Relaxed structures: Pnnm CuSe2(101) on P3m1 CuScS2(11-20)

1 cell of CuSe2(101) on 1 of CuScS2(11-20), with [010] along [0001]; the film is strained by +3.3% and −3.4% in the plane and +0.4% along its normal. The learned potential PET-MAD placed the film on the substrate, for up to three pairs of terminations. DFT then relaxed up to 6 Å on each side of the interface, with the rest of the substrate held and the rest of the film rigid, and the same atoms of each slab alone.

The interface (20 Cu, 24 S, 12 Sc and 16 Se atoms), relaxed in r2SCAN+rVV10:
72
Lattice="5.9824 0 0 0 6.4514 0 0 0 46.08" pbc="T T F"
S 2.244 3.056 6.68
S 4.952 5.465 6.754
Sc 3.538 1.044 7.129
Cu 0.232 3.691 7.341
Sc 3.498 4.257 8.508
Cu 5.872 6.39 8.627
S 5.122 2.169 8.676
S 2.14 6.4 8.765
S 2.211 3.226 10.532
Sc 3.535 1.073 10.609
Cu 5.947 3.249 10.566
S 5.053 5.377 10.557
S 2.18 0 12.406
Cu 5.912 0 12.406
S 5.083 2.151 12.406
Sc 3.53 4.301 12.406
Sc 3.53 1.075 14.268
S 2.18 3.226 14.268
Cu 5.912 3.226 14.268
S 5.083 5.376 14.268
S 2.18 0 16.131
Cu 5.912 0 16.131
S 5.083 2.151 16.131
Sc 3.53 4.301 16.131
Sc 3.53 1.075 17.993
S 2.18 3.226 17.993
Cu 5.912 3.226 17.993
S 5.083 5.376 17.993
S 2.18 0 19.855
Cu 5.912 0 19.855
S 5.083 2.151 19.855
Sc 3.53 4.301 19.855
Sc 3.53 1.075 21.718
S 2.18 3.226 21.718
Cu 5.912 3.226 21.718
S 5.083 5.376 21.718
S 2.183 0.003 23.581
S 5.079 2.152 23.563
Sc 3.531 4.313 23.56
Cu 5.915 6.449 23.582
S 2.152 3.208 25.386
Sc 3.561 1.075 25.468
Cu 5.879 3.218 25.456
S 5.059 5.376 25.454
Cu 0.026 0.176 27.087
Sc 3.45 4.184 27.246
S 5.01 2.218 27.275
S 2.273 6.376 27.318
Se 1.628 2.773 29.039
Se 5.906 5.787 29.377
Cu 2.235 0.351 29.649
Cu 5.345 3.322 29.831
Se 3.1 4.163 30.218
Se 4.532 0.915 30.424
Se 1.63 0.334 32.174
Se 0.05 3.514 32.285
Cu 5.304 1.048 32.797
Cu 2.314 4.335 32.789
Se 2.989 1.842 33.337
Se 4.624 5.05 33.345
Se 0.017 1.204 35.233
Se 1.594 4.43 35.231
Cu 2.256 1.977 35.837
Cu 5.335 5.197 35.842
Se 4.559 2.744 36.253
Se 3.034 5.971 36.251
Se 1.569 2.126 38.379
Se 0.039 5.352 38.382
Cu 5.184 2.797 38.612
Cu 2.401 6.033 38.609
Se 4.552 0.443 39.396
Se 3.039 3.67 39.393

The strained slab of Pnnm CuSe2(101) alone (8 Cu and 16 Se atoms), relaxed in r2SCAN+rVV10:
24
Lattice="5.9824 0 0 0 6.4514 0 0 0 24" pbc="T T F"
Se 1.548 2.607 6.907
Se 0.036 5.832 6.907
Cu 2.173 0.259 7.663
Cu 5.392 3.482 7.662
Se 4.55 0.927 7.929
Se 3.017 4.154 7.929
Se 1.571 0.276 10.041
Se 0.014 3.502 10.04
Cu 5.23 1.059 10.437
Cu 2.337 4.286 10.438
Se 2.979 1.841 11.063
Se 4.589 5.066 11.064
Se 0.003 1.222 12.949
Se 1.579 4.448 12.947
Cu 2.242 1.994 13.554
Cu 5.321 5.215 13.558
Se 4.545 2.762 13.969
Se 3.02 5.989 13.967
Se 1.554 2.144 16.095
Se 0.025 5.37 16.098
Cu 5.169 2.815 16.328
Cu 2.386 6.051 16.326
Se 4.538 0.461 17.112
Se 3.025 3.688 17.109
